Relaxed structures from a DFT study of gaseous SbCl2(SMe); name: dichloro(methanethiolato)antimony

They can include metastable forms and fragments. An ion may have rearranged or come apart. Learned potentials proposed many of the starting structures.

The neutral form of SbCl2(SMe) (1 C, 2 Cl, 3 H, 1 S and 1 Sb atoms, singlet), relaxed in ωB97X-D3(BJ):
8
pbc="F F F"
Sb -1.917 -0.473 -0.836
Cl -1.793 -1.34 1.331
Cl -1.914 1.764 -0.157
C 1.181 0.071 0.057
S 0.372 -0.651 -1.396
H 0.942 -0.504 0.95
H 0.877 1.109 0.184
H 2.253 0.025 -0.133

The cation of SbCl2(SMe) (1 C, 2 Cl, 3 H, 1 S and 1 Sb atoms, charge +1, doublet), relaxed in ωB97X-D3(BJ):
8
pbc="F F F"
Sb 0.704 0.613 -2.092
Cl 1.766 -1.333 -1.501
Cl 1.447 1.931 -0.378
C -0.735 -0.252 0.932
S -1.312 -0.268 -0.746
H -1.408 -0.865 1.529
H 0.295 -0.613 0.977
H -0.757 0.788 1.279

The anion of SbCl2(SMe) (1 C, 2 Cl, 3 H, 1 S and 1 Sb atoms, charge -1, doublet), relaxed in ωB97X-D3(BJ):
8
pbc="F F F"
Sb -1.754 -0.774 -0.851
Cl -2.061 -3.249 -0.219
Cl -1.275 1.745 -1.369
C 1.076 0.585 0.479
S 0.226 -1.012 0.51
H 0.455 1.375 0.896
H 1.357 0.868 -0.534
H 1.975 0.461 1.089

The neutral form of SbCl(SMe) (1 C, 1 Cl, 3 H, 1 S and 1 Sb atoms, doublet), relaxed in ωB97X-D3(BJ):
7
pbc="F F F"
Sb 0.608 -2.005 -1.094
Cl 1.521 -1.961 1.07
C -0.347 0.902 0.067
S -1.179 -0.501 -0.733
H 0.175 0.571 0.963
H 0.349 1.383 -0.618
H -1.127 1.611 0.345

The cation of SbCl(SMe) (1 C, 1 Cl, 3 H, 1 S and 1 Sb atoms, charge +1, singlet), relaxed in ωB97X-D3(BJ):
7
pbc="F F F"
Sb 0.642 -2.326 -0.207
Cl 1.902 -1.058 1.18
C -0.463 0.807 -0.118
S -0.864 -0.769 -0.924
H -0.563 0.71 0.961
H 0.542 1.123 -0.39
H -1.197 1.514 -0.502

The anion of SbCl(SMe) (1 C, 1 Cl, 3 H, 1 S and 1 Sb atoms, charge -1, singlet), relaxed in ωB97X-D3(BJ):
7
pbc="F F F"
Sb 0.864 -1.927 -0.985
Cl 1.53 -2.451 1.339
C -0.425 1.004 -0.038
S -1.083 -0.632 -0.482
H 0.181 0.926 0.866
H 0.195 1.395 -0.847
H -1.262 1.685 0.147
